Relaxed structures: TiSi3 on amorphous Al2O3

The learned potential PET-MAD made the oxide and the electrode by melting and quenching. DFT then relaxed the atoms toward forces of 0.1 eV/Å.

A periodic stack of oxide and electrode (Al58O87Si61Ti20), relaxed in r2SCAN:
226
Lattice="10.5 0 0 0 10.5 0 0 0 27.3009" pbc="T T T"
Al 9.718 3.428 0.41
O 1.591 6.002 0.461
O 6.565 6.119 0.646
Al 10.471 6.43 0.718
O 8.829 1.963 1.037
O 4.241 1.65 1.118
O 0.995 3.275 1.064
O 6.261 3.497 1.132
Al 7.019 1.849 1.248
O 3.764 4.587 1.153
O 2.122 9.581 1.282
Al 4.727 10.349 1.347
O 6.457 0.147 1.443
O 9.618 5.005 1.407
Al 9.677 0.449 1.51
O 5.26 8.445 1.502
Al 7.184 9.067 1.685
Al 4.65 3.223 1.874
Al 2.477 5.556 1.871
O 10.498 7.699 1.977
O 0.576 1.099 2.295
O 8.778 9.672 2.342
Al 6.734 6.038 2.429
Al 1.534 8.388 2.443
O 2.806 7.2 2.575
Al 2.178 0.375 2.712
O 7.503 7.613 2.719
Al 1.071 2.891 2.801
O 3.934 10.319 2.947
Al 4.466 7.645 2.967
O 7.096 1.971 3.063
O 7.587 4.694 3.167
Al 9.332 4.789 3.172
O 5.191 6.074 3.243
Al 9.18 8.002 3.231
O 1.774 4.706 3.262
O 2.544 2.033 3.362
O 5.002 3.444 3.572
O 10.125 3.337 3.813
O 1.413 9.582 3.764
O 9.491 6.311 3.922
Al 6.786 3.433 4.15
Al 7.566 1.002 4.472
O 4.583 8.43 4.552
Al 4.631 10.21 4.591
O 9.245 0.594 4.731
Al 4.543 4.742 4.697
O 9.748 8.506 4.843
O 6.237 0.072 4.928
Al 0.17 10.082 5.029
Al 1.962 5.132 5.055
Al 2.554 2.033 5.151
O 3.454 6.105 5.179
Al 9.72 2.269 5.322
O 7.911 2.607 5.289
O 0.897 1.503 5.41
O 3.016 3.704 5.44
O 6.115 4.547 5.504
O 3.376 0.499 5.62
Al 9.806 6.831 5.609
O 0.721 5.878 5.925
Al 4.212 7.474 5.978
O 8.474 6.156 6.601
O 0.832 9.601 6.664
Al 6.87 5.441 6.845
O 5.495 6.653 6.897
Al 2.538 10.073 6.968
O 3.55 8.639 7.086
Si 10.097 8.865 7.77
Si 9.623 2.611 7.953
Si 8.737 0.241 8.19
Si 4.526 6.062 8.272
Si 2.97 4.355 8.506
Ti 9.356 6.554 8.476
Si 4.945 1.791 8.914
Si 1.376 2.563 8.977
Si 7.92 4.332 9.021
Si 2.84 0.623 9.092
Si 7.44 7.913 9.184
Ti 3.662 8.436 9.178
Si 1.19 5.614 9.406
Si 6.395 9.924 9.422
Ti 5.434 4.176 9.626
Si 1.04 8.046 9.555
Ti 7.449 1.784 9.713
Si 9.948 1.294 10.035
Si 5.35 6.73 10.289
Ti 9.961 3.918 10.413
Ti 9.325 9.237 10.469
Si 3.513 2.876 10.609
Ti 4.476 0.221 10.971
Ti 7.667 6.277 11.12
Si 7.305 3.707 11.322
Si 10.139 6.726 11.284
Ti 1.558 1.423 11.421
Si 7.072 0.153 11.735
Si 1.868 5.311 11.725
Si 4.055 8.33 11.708
Si 4.261 4.816 11.858
Ti 1.498 8.333 12.151
Ti 8.958 1.972 12.478
Si 7.815 8.496 12.481
Si 9.008 4.778 12.721
Si 5.744 7.07 12.741
Si 0.59 3.453 12.831
Si 10.395 10.271 12.772
Si 2.986 10.45 12.975
Si 5.302 1.082 13.191
Si 3.089 6.802 13.558
Si 4.822 3.353 13.681
Ti 0.595 5.939 13.81
Si 9.848 8.15 13.807
Si 7.142 3.822 13.948
Si 1.905 1.843 14.041
Ti 7.721 6.498 14.262
Si 10.231 1.013 14.831
Ti 9.459 3.487 14.933
Si 6.553 0.231 14.99
Si 1.493 8.17 14.991
Si 5.191 7.121 15.094
Si 2.664 10.273 15.366
Si 3.23 3.522 15.482
Si 7.66 8.669 15.559
Si 7.227 2.37 15.928
Si 4.776 9.402 15.873
Si 0.982 4.63 16.009
Ti 5.575 4.563 15.964
Ti 2.861 6.205 16.033
Ti 9.942 6.991 16.225
Ti 4.833 1.585 16.538
Si 9.583 9.759 16.462
Si 0.625 2.463 16.791
Si 7.459 6.24 16.958
Si 2.396 1.1 17.383
Si 1.408 7.971 17.487
Si 9.001 2.76 17.569
Si 7.378 8.405 17.916
Ti 2.696 3.753 18.13
Si 0.982 5.768 18.134
Si 5.268 9.565 18.154
Si 5.229 3.227 18.347
Si 9.135 5.04 18.289
Si 8.66 0.563 18.446
Si 4.083 6.063 18.502
Si 6.324 1.128 18.644
Si 1.645 9.85 18.826
Si 6.285 5.177 18.862
Ti 9.816 8.866 18.89
Si 3.482 8.38 19.093
O 2.393 3.629 20.12
Al 2.551 5.415 20.444
O 6.853 5.098 20.516
Al 8.687 4.346 20.671
O 9.316 8.143 20.802
O 3.628 8.512 20.834
O 6.602 9.942 21.033
O 8.046 2.666 21.059
O 10.351 3.532 21.134
O 6.064 7.563 21.195
Al 7.62 8.481 21.217
Al 6.959 1.227 21.308
O 1.485 6.761 21.289
Al 1.555 2.827 21.435
O 0.577 1.228 21.494
Al 5.611 5.902 21.538
Al 5.146 9.097 21.534
O 3.879 5.544 21.67
Al 10.282 7.041 21.837
Al 9.496 1.956 21.88
O 9.323 5.563 21.966
O 5.592 1.651 22.226
Al 2.63 7.896 22.183
O 8.473 0.543 22.365
O 2.707 1.738 22.518
O 1.683 4.293 22.687
O 1.577 9.2 22.709
Al 1.504 0.472 22.753
Al 10.401 4.372 22.885
O 7.625 8.414 23.032
O 4.493 9.337 23.099
Al 4.284 2.024 23.221
O 6.059 5.846 23.283
O 9.797 2.789 23.411
Al 3.106 5.087 23.426
O 4.377 3.765 23.631
O 3.062 6.979 23.619
O 10.47 7.364 23.637
Al 8.208 9.972 23.721
Al 6.688 7.322 24.107
O 0.696 0.286 24.321
Al 5.926 4.348 24.251
Al 0.637 8.945 24.278
O 7.219 3.188 24.366
O 6.768 0.017 24.536
O 9.946 4.886 24.563
Al 5.125 9.873 24.626
O 4.421 1.083 24.766
Al 9.485 6.497 24.927
O 9.348 9.23 24.884
Al 9.096 3.296 24.984
Al 7.074 1.609 25.198
O 2.751 5.281 25.248
O 7.791 6.581 25.163
O 8.784 1.426 25.333
O 5.624 8.221 25.264
Al 2.94 7.054 25.413
O 1.928 8.58 25.629
Al 10.409 0.906 25.823
O 5.534 4.652 25.946
O 0.104 2.786 26.146
O 3.344 3.04 26.411
Al 4.437 1.586 26.542
O 1.651 0.895 26.618
O 8.403 3.988 26.607
Al 3.841 4.854 26.609
O 9.893 7.226 26.556
Al 8.985 8.784 26.568
O 6.227 1.729 26.693
O 4.119 6.795 26.737
Al 1.725 2.634 26.891
Al 2.379 9.831 26.867
O 4.147 10.18 26.863
Al 6.831 4.567 27.139
Al 5.769 7.559 27.052
O 9.896 10.2 27.187
O 7.411 8.562 27.288

A periodic stack of oxide and electrode (Al58O87Si61Ti20), relaxed in r2SCAN:
226
Lattice="10.5 0 0 0 10.5 0 0 0 28.0464" pbc="T T T"
Al 2.82 6.045 0.157
O 6.16 3.502 0.323
Al 0.336 0.638 0.352
O 6.23 5.98 0.448
Al 5.76 1.816 0.541
O 3.45 4.271 0.5
O 8.914 4.743 0.507
O 4 1.454 0.637
O 1.695 9.988 0.805
Al 3.514 10.216 0.754
O 1.072 6.031 0.886
Al 1.048 7.992 0.948
Al 2.832 2.73 1.006
Al 7.23 4.704 1.134
Al 5.689 7.612 1.149
O 9.748 8.296 1.11
O 4.018 6.795 1.469
Al 10.138 5.377 1.617
O 4.911 9.485 1.587
O 10.175 1.297 1.862
O 6.219 1.505 2.205
O 7.969 9.899 2.386
O 6.694 7.657 2.625
O 1.884 7.804 2.555
Al 6.22 10.234 2.615
O 2.372 2.466 2.71
O 0.193 4.119 2.739
O 9.2 6.431 2.705
O 7.402 4.354 2.839
Al 8.612 8.226 2.824
Al 0.601 2.394 2.921
Al 3.297 6.696 3.106
Al 9.197 0.478 3.199
Al 6.705 2.83 3.536
O 10.058 9.331 3.642
O 2.715 5.094 3.693
Al 0.896 8.233 3.885
O 8.036 1.633 3.969
Al 8.16 5.737 4.022
O 4.942 3.11 4.065
Al 3.141 3.319 4.209
O 5.83 9.712 4.223
O 0.078 1.338 4.276
Al 0.806 4.979 4.259
O 4.169 7.582 4.439
Al 6.252 7.806 4.502
O 8.194 7.812 4.598
O 0.916 6.699 4.774
O 6.548 5.988 4.873
O 9.514 5.003 4.968
O 1.766 9.27 4.972
O 1.412 3.483 5.053
O 7.015 3.332 5.392
Al 3.219 8.507 5.65
Al 0.163 10.045 5.622
Al 8.024 1.697 5.787
O 3.534 2.14 5.816
Al 0.456 2.214 5.791
Al 5.259 2.65 5.848
O 8.864 10.496 5.912
Al 5.696 10.07 5.95
O 6.273 1.187 6.245
Al 6.621 4.917 6.261
O 6.553 8.585 6.289
Al 8.364 8.704 6.291
O 10.197 8.447 6.402
O 3.971 9.935 6.381
O 1.147 0.783 6.507
O 9.446 2.744 6.497
Al 0.731 7.037 6.526
Al 9.367 4.556 6.698
Al 2.912 0.858 6.895
O 2.432 7.485 6.894
O 5.223 4.082 6.971
O 7.928 5.204 7.298
O 0.312 5.495 7.34
Si 2.789 7.238 8.641
Si 4.868 4.445 8.653
Si 5.103 6.761 8.799
Si 1.257 5.409 8.954
Si 8.52 8.38 9.108
Si 2.777 3.683 9.214
Si 2.39 0.992 9.274
Si 7.462 10.469 9.37
Si 8.365 1.996 9.859
Si 2.031 9.043 9.915
Si 6.168 3.041 10.024
Si 0.24 1.649 10.171
Si 6.695 7.572 10.372
Si 5.551 9.666 10.494
Si 4.029 2.172 10.624
Si 10.368 8.357 10.565
Si 3.995 6.748 11.1
Si 8.581 5.276 11.24
Si 0.44 5.57 11.154
Ti 5.982 5.325 11.267
Si 0.436 10.368 11.707
Ti 3.397 10.382 11.684
Ti 2.906 4.598 11.792
Ti 8.152 9.43 11.811
Si 0.767 3.231 11.857
Si 7.777 3.206 11.975
Ti 1.84 7.627 12.139
Si 5.973 0.321 12.542
Ti 5.319 2.834 12.635
Si 2.761 2.112 12.657
Si 7.8 6.979 12.667
Ti 5.53 8.128 12.747
Si 9.96 8.045 13.177
Si 9.546 0.056 13.649
Si 4.674 5.152 13.65
Si 10.389 2.356 13.806
Si 3.321 8.968 13.874
Si 2.256 5.72 13.997
Ti 1.582 0.357 14.077
Ti 7.65 1.76 14.058
Ti 7.121 4.989 14.13
Si 7.032 9.586 14.384
Ti 4.583 0.589 14.715
Ti 2.929 3.384 14.752
Si 1.397 7.894 14.762
Si 9.191 4.03 15.02
Si 9.232 6.531 14.974
Si 5.519 3.1 15.145
Si 5.07 8.171 15.291
Si 0.012 10.193 15.931
Si 8.593 8.695 16.085
Si 6.592 1.042 16.298
Si 2.518 1.267 16.296
Ti 4.759 5.418 16.28
Ti 1.103 5.758 16.363
Ti 0.271 2.72 16.451
Si 7.392 6.032 16.528
Ti 7.388 3.404 16.926
Si 3.156 7.486 16.898
Si 4.754 9.781 17.03
Si 8.875 1.104 17.087
Si 2.726 3.82 17.141
Si 0.846 8.157 17.315
Si 9.428 4.816 17.47
Ti 4.596 2.093 17.637
Si 1.195 1.074 18.313
Si 8.455 8.38 18.442
Si 5.401 4.418 18.623
Si 6.13 8.578 18.574
Ti 2.689 9.537 18.589
Si 1.061 4.315 18.678
Si 4.644 6.755 18.732
Si 6.975 1.578 18.925
Si 10.36 6.552 18.873
Ti 9.522 2.662 19.146
Ti 7.569 5.847 19.106
Si 8.797 0.136 19.221
Si 5.056 0.079 19.35
Si 3.278 3.517 19.588
Si 3.126 1.236 20.054
Si 7.12 3.514 20.131
O 2.565 8.567 20.258
Al 3.958 7.628 20.997
O 10.35 2.636 21.073
O 6.901 6.264 21.069
Al 0.568 6.708 21.334
O 0.396 9.861 21.51
Al 10.135 0.964 21.557
O 6.24 3.489 21.615
O 1.403 5.185 21.699
O 4.224 6.031 21.847
Al 2.107 9.407 21.829
O 9.5 7.312 22.026
O 8.64 0.215 22.115
Al 5.798 5.182 22.14
Al 0.546 3.682 22.32
O 4.016 8.964 22.278
Al 7.8 6.909 22.43
O 1.656 7.692 22.431
Al 9.386 9.112 22.427
Al 3.034 4.77 22.487
O 2.165 3.189 22.931
O 6.546 0.864 22.984
O 7.63 8.538 23.081
Al 5.694 2.402 23.183
O 10.168 1.526 23.429
O 4.697 4.037 23.425
O 10.044 4.51 23.448
O 2.196 10.44 23.386
Al 8.295 1.45 23.52
O 6.944 5.727 23.484
Al 3.938 9.881 23.826
O 4.29 1.307 23.893
Al 6.887 9.9 23.887
Al 2.124 7.19 24.039
O 10.141 9.337 24.006
O 7.306 2.935 24.06
O 2.889 5.645 24.101
Al 2.819 2.181 24.199
Al 0.699 0.267 24.361
Al 7.195 4.549 24.783
O 3.097 8.437 24.832
Al 10.274 5.286 24.925
O 5.515 9.558 24.949
O 8.032 0.329 24.998
O 0.586 6.877 24.951
Al 4.063 4.803 25.155
O 1.484 1.592 25.271
Al 10.284 8.401 25.455
O 3.13 3.344 25.628
O 8.628 5.083 25.681
O 5.757 4.558 25.848
O 0.986 9.63 26.033
O 0.44 4.273 26.316
Al 1.58 2.928 26.383
O 8.992 7.977 26.438
Al 2.538 8.884 26.422
Al 8.14 0.962 26.635
O 3.854 5.827 26.73
Al 5.686 9.688 26.731
O 8.809 2.476 26.882
Al 9.273 4.074 26.965
O 3.946 9.702 27.147
O 6.437 0.767 27.29
Al 5.145 4.839 27.553
O 2.157 7.692 27.629
O 9.267 10.489 27.655
O 6.694 8.639 27.851
Al 8.589 8.792 27.867
O 1.406 2.18 28.021

A periodic stack of oxide and electrode (Al58O87Si61Ti20), relaxed in r2SCAN:
226
Lattice="10.5 0 0 0 10.5 0 0 0 27.7135" pbc="T T T"
O 5.023 1.98 0.149
Al 0.97 2.772 0.118
O 10.308 7.056 0.061
O 7.054 3.752 0.284
Al 5.99 8.13 0.35
O 6.036 9.848 0.375
O 2.868 10.439 0.394
Al 5.362 3.703 0.547
O 0.542 1.075 0.749
Al 2.564 4.802 0.824
O 7.674 7.65 0.768
O 4.575 7.404 1.095
Al 5.993 0.84 1.187
Al 8.29 3.048 1.24
O 10.039 3.496 1.217
O 1.249 8.81 1.337
O 2.464 3.14 1.48
O 7.759 1.305 1.594
Al 1.349 0.013 1.905
O 1.738 5.872 1.936
Al 0.562 7.254 1.907
O 5.118 3.63 2.338
O 9.509 6.383 2.421
O 4.992 1.009 2.646
Al 7.93 7.222 2.591
Al 8.543 0.165 2.745
Al 3.56 2.362 2.701
Al 9.852 4.628 2.686
O 6.416 6.243 2.658
O 8.159 3.965 2.78
Al 4.809 7.061 2.794
O 10.309 0.058 2.997
O 2.575 0.669 2.96
O 7.922 9.006 2.966
Al 6.477 4.511 3.112
Al 4.03 10.274 3.473
O 4.696 8.634 3.602
Al 2.034 5.859 3.73
O 3.842 5.868 3.654
O 1.051 7.43 3.781
O 0.628 4.649 3.944
O 2.978 2.898 4.349
O 8.244 0.568 4.444
O 7.902 7.134 4.633
Al 10.234 0.175 4.806
O 6.588 4.608 4.827
Al 7.893 8.895 4.799
O 4.014 10.375 5.209
Al 0.53 8.2 5.293
O 10.458 1.816 5.37
O 5.662 2.058 5.444
O 9.524 9.123 5.375
O 1.324 9.806 5.364
Al 1.536 2.601 5.497
O 2.282 5.701 5.532
Al 4.072 5.678 5.545
Al 7.742 5.712 5.625
Al 4.902 8.781 5.603
Al 7.005 0.964 5.681
O 9.24 4.76 5.682
O 6.551 9.641 5.709
Al 4.05 2.525 5.754
Al 0.512 5.236 5.754
O 5.072 7.053 5.812
Al 6.38 3.618 6.323
O 7.845 2.431 6.354
Al 9.498 3.101 6.44
O 4.552 4.125 6.36
Al 2.655 10.365 6.421
O 2.696 1.686 6.51
O 0.21 6.896 6.492
O 0.781 3.728 6.616
O 3.62 8.898 7.014
O 7.139 5.102 7.197
Si 10.238 6.831 8.204
Si 3.501 8.176 8.529
Si 1.304 10.348 8.645
Si 8.048 8.093 8.748
Si 6 1.2 8.825
Ti 8.075 5.332 8.891
Si 9.159 3.038 9.108
Si 2.787 5.882 9.07
Si 0.795 2.038 9.285
Si 5.702 8.421 9.46
Si 9.644 9.684 9.541
Si 6.591 3.357 9.829
Ti 1.272 8.076 9.882
Si 8.06 1.027 10.026
Si 2.499 3.418 10.179
Ti 0.417 5.066 10.162
Si 4.544 4.803 10.436
Si 6.434 6.318 10.507
Si 9.291 7.096 10.624
Si 4.909 10.362 10.8
Ti 2.299 0.697 11.013
Ti 4.765 2.395 11.38
Si 2.669 6.531 11.355
Si 0.605 2.661 11.614
Ti 8.531 2.994 11.742
Si 0.389 9.582 11.84
Si 2.804 8.841 11.922
Ti 6.284 8.432 12.066
Si 6.728 0.681 12.217
Ti 2.531 4.403 12.635
Si 5.351 5.766 12.582
Ti 8.079 5.817 12.624
Ti 0.55 7.099 12.608
Si 8.848 8.567 12.562
Si 10.425 4.649 12.717
Si 6.388 3.659 12.94
Si 2.941 1.907 13.205
Si 4.705 9.428 13.694
Si 8.453 1.515 13.753
Ti 3.554 7.075 13.826
Ti 0.438 2.377 14.123
Ti 2.195 10.032 14.165
Si 6.471 7.244 14.281
Ti 5.212 1.454 14.45
Si 8.754 3.85 14.362
Ti 7.481 9.746 14.376
Si 10.123 10.439 14.387
Si 9.188 7.36 14.592
Si 1.116 7.822 15.007
Si 2.868 4.996 15.19
Ti 0.295 5.383 15.186
Si 6.351 3.538 15.397
Si 2.502 1.856 15.521
Si 5.053 5.965 15.689
Ti 7.821 5.609 15.937
Si 3.245 8.289 16.039
Si 4.119 3.336 16.198
Ti 8.189 1.756 16.317
Si 3.729 0.016 16.434
Si 6.113 0.026 16.372
Si 7.323 8.187 16.391
Si 9.067 9.773 16.388
Si 0.104 2.944 16.576
Ti 0.904 0.311 16.827
Si 1.71 5.558 17.405
Si 9.881 5.114 17.66
Si 4.995 6.274 18.03
Si 2.911 7.366 18.171
Si 6.93 3.219 18.279
Si 10.005 8.806 18.298
Si 4.688 3.951 18.397
Si 9.049 0.418 18.519
Si 6.775 0.892 18.515
Si 6.731 7.763 18.602
Si 3.075 0.425 18.709
Si 1.317 2.05 18.738
Ti 9.438 2.846 18.883
Si 2.473 3.998 19.082
Si 8.922 6.852 19.082
Si 1.645 9.15 19.105
Si 5.313 9.765 19.45
Al 7.396 3.592 20.693
O 2.274 4.622 20.674
O 9.023 2.9 20.857
Al 2.51 6.357 21.112
O 5.43 9.933 21.241
O 6.08 2.609 21.395
O 1.028 7.269 21.404
O 7.465 5.205 21.55
Al 8.709 6.585 21.547
Al 1.159 9.083 21.583
O 3.906 7.263 21.733
Al 6.342 0.902 21.86
O 10.408 10.38 21.872
Al 9.746 1.716 21.975
O 0.974 2.357 21.979
O 2.717 10.028 22
O 8.042 0.649 22.113
O 8.305 8.164 22.15
Al 4.164 8.976 22.164
O 3.359 2.508 22.405
Al 2.079 3.803 22.421
Al 2.217 1.157 22.513
Al 8.897 9.689 22.569
O 4.776 4.772 22.694
Al 4.991 2.969 22.945
O 2.276 5.673 22.877
Al 6.484 5.068 22.995
O 9.667 6.037 23.011
Al 0.839 6.743 23.252
O 5.487 1.161 23.367
O 1.03 8.504 23.444
Al 4.134 6.313 23.509
O 9.564 2.275 23.706
O 6.851 3.522 23.716
O 4.341 8.472 23.832
O 6.16 6.523 23.858
O 1.438 0.781 24.111
O 1.733 3.583 24.288
O 9.309 9.927 24.351
Al 0.639 9.75 24.552
Al 0.589 2.281 24.66
Al 8.217 2.939 24.651
Al 9.36 5.853 24.773
O 4.572 3.072 24.874
Al 5.592 1.658 25.047
O 0.529 6.353 25.067
O 3.652 5.699 25.211
Al 6.781 7.418 25.181
O 6.603 9.216 25.183
Al 4.748 9.335 25.29
O 7.36 1.473 25.448
O 8.887 4.348 25.367
Al 3.094 3.869 25.483
Al 7.99 10.286 25.514
O 8.466 7.19 25.635
O 4.483 0.491 25.738
O 10.417 1.893 26.26
O 1.016 9.563 26.278
O 3.799 8.501 26.444
O 2.522 2.46 26.611
O 5.834 7.067 26.589
Al 0.933 6.177 26.742
Al 4.062 6.643 26.798
Al 10.448 0.283 27.046
O 8.939 9.765 26.973
Al 3.592 1.165 27.127
O 1.352 4.53 27.215
Al 8.892 7.907 27.259
O 2.351 6.938 27.357
Al 2.355 8.829 27.481
O 4.132 4.87 27.667

A periodic stack of oxide and electrode (Al58O87Si61Ti20), relaxed in r2SCAN:
226
Lattice="10.5 0 0 0 10.5 0 0 0 28.7212" pbc="T T T"
Al 3.778 1.749 0.104
Al 9.425 5.806 0.315
O 5.744 8.018 0.32
O 5.025 0.365 0.436
Al 9.861 10.139 0.544
Al 6.2 3.719 0.637
O 8.876 4.077 0.572
Al 2.331 6.119 0.585
O 1.263 10.137 0.64
Al 4.282 9.125 0.664
Al 6.725 0.504 0.875
O 9.886 1.353 0.946
O 7.12 2.237 0.918
O 0.594 5.719 0.906
O 8.247 6.866 0.872
O 2.947 7.667 1.175
Al 1.274 1.401 1.376
Al 6.668 6.915 1.477
O 5.822 5.269 1.575
Al 8.89 2.63 1.669
O 3.129 1.811 1.899
O 9.636 9.172 1.987
O 2.693 5.096 2.072
O 0.541 2.976 2.423
Al 0.924 4.722 2.438
O 4.128 9.48 2.43
O 6.916 10.214 2.497
Al 4.356 5.315 2.658
Al 3.203 8.05 2.903
Al 8.177 9.013 2.989
O 0.953 0.568 3.13
O 7.064 7.61 3.1
O 8.197 2.672 3.251
Al 0.34 9.434 3.297
Al 3.798 2.387 3.406
O 4.477 6.896 3.375
Al 5.38 10.158 3.513
O 4.638 3.967 3.74
O 1.653 8.305 3.735
O 5.265 1.419 3.782
O 0.017 5.199 3.795
Al 0.8 2.065 4.03
Al 7.005 1.975 4.302
O 9.382 9.08 4.334
O 2.374 2.87 4.439
Al 5.961 7.488 4.552
O 5.334 9.054 4.796
O 7.708 0.639 5.111
O 2.294 6.085 5.217
Al 5.266 4.3 5.415
O 5.94 5.906 5.37
Al 2.319 4.388 5.526
Al 10.14 5.343 5.472
Al 1.526 7.612 5.475
O 0.073 1.606 5.558
O 6.552 3.12 5.617
O 10.338 7.072 5.908
Al 9.124 8.382 5.939
O 7.545 7.663 6.001
Al 9.029 0.826 6.148
O 8.583 4.953 6.217
O 0.723 4.086 6.255
O 3.832 4.265 6.416
O 1.667 9.047 6.411
Al 7.231 6.069 6.622
O 9.537 9.8 6.935
Al 7.668 3.537 6.975
O 8.91 2.325 7.204
Al 0.218 2.606 7.175
O 6.607 4.784 7.699
Al 0.722 9.775 7.655
Si 3.667 5.375 8.027
O 0.762 1.08 8.136
Si 5.858 0.045 8.253
Si 4.47 1.702 9.153
Si 3.104 3.546 9.347
Si 1.904 6.225 9.4
Si 0.711 4.03 9.522
Ti 5.64 4.251 9.452
Si 6.789 1.865 9.597
Si 1.089 8.379 9.694
Si 0.717 1.57 9.85
Si 5.01 8.861 9.878
Si 4.467 6.576 10.086
Si 8.027 7.449 10.07
Ti 9.02 2.868 10.598
Si 7.761 5.192 10.723
Si 2.857 1.076 10.802
Si 2.917 9.272 10.851
Ti 10.292 5.833 11.214
Si 9.775 8.469 11.249
Ti 2.87 4.97 11.438
Si 9.875 0.376 11.472
Si 6.732 9.066 11.512
Si 7.386 0.942 11.809
Ti 4.975 2.55 11.77
Si 5.583 5.287 11.921
Si 0.429 3.521 12.068
Ti 4.604 7.887 12.475
Si 4.993 0.219 12.72
Si 2.634 2.521 12.763
Ti 7.574 6.978 12.799
Ti 8.009 3.879 13.017
Si 1.187 0.637 13.125
Si 1.379 6.092 13.158
Si 2.272 9.059 13.199
Si 9.225 9.068 13.634
Si 3.665 5.762 13.828
Si 9.624 5.798 13.824
Ti 9.191 1.281 13.877
Si 5.472 3.814 14.018
Si 6.659 1.573 14.121
Ti 6.668 9.416 14.262
Si 0.724 7.975 14.53
Si 4.081 9.494 14.559
Si 5.587 7.096 14.754
Ti 4.261 1.647 14.855
Si 7.342 5.518 14.946
Si 9.817 3.664 14.965
Si 0.85 1.45 15.378
Si 2.238 3.377 15.362
Ti 0.987 5.673 15.763
Ti 8.955 7.479 15.789
Si 8.616 9.959 15.801
Ti 7.213 3.292 15.981
Ti 4.404 4.936 16.094
Si 9.016 1.587 16.589
Si 6.601 8.576 16.713
Si 9.094 5.037 16.828
Ti 6.436 0.639 16.939
Si 0.812 8.202 16.851
Si 4.09 9.596 16.885
Si 1.618 10.411 16.962
Si 4.988 2.732 17.207
Si 4.621 7.215 17.203
Si 2.471 3.483 17.769
Si 6.271 4.931 18.026
Si 2.468 5.968 17.998
Si 7.649 7.035 18.147
Ti 9.502 9.912 18.21
Ti 3.538 1.026 18.341
Si 7.488 2.658 18.442
Si 0.316 4.187 18.469
Ti 10.238 6.656 18.579
Si 9.779 2.067 18.756
Si 7.141 9.283 19.104
Si 1.151 0.66 19.233
Ti 4.214 4.205 19.418
Si 5.609 1.889 19.545
Si 4.14 6.903 19.456
Si 3.32 9.157 19.45
Si 0.935 8.859 19.726
O 9.397 6.268 20.423
Si 5.246 10.267 20.49
Al 10.357 4.799 21.035
O 3.827 4.184 21.374
O 0.681 8.793 21.504
Al 10.056 7.414 21.551
O 0.783 3.338 21.656
O 9.33 0.981 21.822
O 0.715 6.072 22.038
O 6.612 6.191 22.008
O 8.897 4.091 22.092
Al 4.984 5.318 22.203
O 2.3 1.262 22.342
Al 2.582 3.015 22.281
Al 9.859 2.513 22.36
O 8.72 8.338 22.436
Al 9.084 10.125 22.824
Al 7.582 4.921 22.914
O 3.889 6.536 22.98
Al 7.274 7.475 23.034
Al 1.473 9.183 23.028
O 3.202 9.393 22.968
Al 3.784 0.659 23.057
Al 2.119 6.051 23.131
O 6.004 4.244 23.344
O 4.122 2.389 23.494
O 2.289 4.314 23.528
Al 4.158 8.143 23.79
O 5.978 8.416 23.752
O 1.564 7.587 23.907
O 0.116 9.984 23.854
O 7.779 0.068 23.962
O 9.693 2.469 24.156
O 7.983 6.219 24.183
Al 5.409 3.005 24.505
O 4.679 0.13 24.586
Al 6.295 9.964 24.662
Al 8.381 1.609 25.174
O 6.756 2.187 25.185
Al 2.772 4.138 25.197
O 10.406 5.387 25.198
Al 10.362 3.611 25.373
O 2.535 5.861 25.466
Al 0.995 6.857 25.501
O 10.045 7.94 25.503
O 3.75 8.347 25.497
Al 10.421 9.713 25.598
O 1.519 3.005 25.843
O 4.415 3.884 25.79
Al 8.887 6.589 25.753
O 8.978 0.143 26.103
Al 4.17 10.019 26.305
O 1.372 10.417 26.392
O 9.086 2.953 26.452
O 5.972 9.525 26.457
O 5.159 6.483 26.744
Al 3.373 6.973 26.656
O 7.775 7.806 26.671
Al 1.984 1.562 26.83
O 3.697 1.159 26.95
O 1.651 7.52 27.111
Al 6.108 7.857 27.231
Al 8.43 9.366 27.234
O 9.071 5.612 27.287
Al 4.822 4.707 27.355
Al 8.319 4.031 27.559
O 6.614 4.364 27.743
O 10.118 9.13 27.794
O 3.445 9.174 27.819
Al 1.549 9.191 27.855
O 3.303 5.585 27.971
O 1.939 2.047 28.505
O 4.612 3.325 28.718
O 7.975 10.149 28.716
